Relaxed structures: GaAs0.25P0.75/In0.0625Al0.9375As on AlP0.75Sb0.25(001)

Each layer is strained to the substrate's lattice, and an alloy is one quasirandom cell.

Bulk In0.0625Al0.9375As, strained in its (001) plane (In0.0625Al0.9375As), relaxed in r2SCAN+rVV10:
{"group": "P-4m2", "cell": {"a": 7.975, "c": 11.483}, "sites": [["Al", "1b", 0.5, 0.5, 0], ["Al", "1c", 0.5, 0.5, 0.5], ["Al", "1d", 0, 0, 0.5], ["Al", "2g", 0, 0.5, 0.4998], ["Al", "2g", 0, 0.5, 0.9999], ["Al", "8l", 0.2516, 0.2522, 0.2521], ["As", "4j", 0, 0.2501, 0.3751], ["As", "4j", 0, 0.2621, 0.8674], ["As", "4k", 0.2499, 0.5, 0.1249], ["As", "4k", 0.2514, 0.5, 0.6231], ["In", "1a", 0, 0, 0]]}

A superlattice of the two layers (22 Al, 30 As, 24 Ga, 2 In and 18 P atoms), relaxed in r2SCAN:
96
Lattice="7.9748 0 0 0 7.9748 0 0 0 33.281" pbc="T T T"
Ga 7.925 0.003 0.64
Ga 4.034 7.966 0.631
Ga 3.991 3.998 0.708
Ga 7.971 3.986 0.691
P 1.996 3.994 2.013
P 5.979 3.993 2.017
As 1.999 7.971 1.993
P 5.973 7.969 2.001
Ga 2.039 2.036 3.349
Ga 5.938 1.994 3.317
Ga 5.979 5.981 3.342
Ga 1.994 5.942 3.37
P 3.994 2 4.694
As 7.969 1.999 4.691
P 3.992 5.975 4.672
P 7.969 5.975 4.671
Ga 3.994 4.001 6.009
Ga 7.969 4.041 6.041
Ga 0.001 7.92 6.026
Ga 3.987 7.961 6.001
P 1.999 4.01 7.338
P 5.976 4.009 7.336
P 1.997 7.951 7.331
P 5.979 7.951 7.329
Ga 1.991 1.989 8.612
Ga 5.984 1.995 8.604
Ga 1.998 5.985 8.692
Ga 5.977 5.977 8.679
As 3.993 1.989 10.006
As 7.968 1.994 10.021
P 3.995 5.982 9.999
P 7.967 5.976 10.015
Ga 3.99 4.042 11.352
Ga 7.973 4.034 11.394
Ga 4.03 7.916 11.361
Ga 7.929 7.923 11.377
P 2.021 4.01 12.689
P 5.954 4.007 12.686
As 2.001 7.949 12.732
P 5.97 7.945 12.729
Ga 5.923 2.008 13.994
Ga 2.054 2.054 14.035
Ga 2.012 5.916 14.1
Ga 5.961 5.954 14.061
As 7.965 2.095 15.338
P 3.999 2.004 15.418
P 7.964 5.875 15.355
P 3.997 5.968 15.443
Al 3.989 0.002 16.75
Al 4 3.984 16.772
Al 7.962 4.027 16.807
In 0.001 7.937 16.796
As 2.003 3.994 18.205
As 5.972 3.994 18.228
As 2.106 7.974 18.29
As 5.871 7.974 18.293
Al 2.008 2.013 19.657
Al 5.968 2.009 19.665
Al 2.018 5.966 19.665
Al 5.957 5.971 19.673
As 0.002 1.995 21.07
As 3.986 2.005 21.094
As 0.002 5.984 21.067
As 3.986 5.973 21.109
Al 0.002 0.001 22.501
Al 3.987 0.005 22.51
Al 0.001 3.99 22.498
Al 3.988 3.985 22.508
As 1.993 0.002 23.933
As 5.983 0.002 23.933
As 2.003 3.988 23.914
As 5.973 3.988 23.914
Al 2.01 2.005 25.342
Al 5.965 2.006 25.345
Al 2.011 5.972 25.342
Al 5.965 5.971 25.344
As 0.002 2.087 26.712
As 0.002 5.89 26.713
As 3.986 1.991 26.798
As 3.986 5.986 26.799
In 0 0.002 28.241
Al 3.987 0.001 28.238
Al 0.006 3.987 28.221
Al 3.982 3.988 28.223
As 5.982 3.987 29.637
As 1.992 3.987 29.662
As 2.093 0.003 29.763
As 5.881 0.003 29.76
Al 2.009 2.017 31.129
Al 5.965 2.03 31.111
Al 5.97 5.947 31.104
Al 2.004 5.96 31.123
As 3.996 2.027 32.549
As 7.965 2.01 32.517
As 3.996 5.949 32.531
As 7.965 5.966 32.519
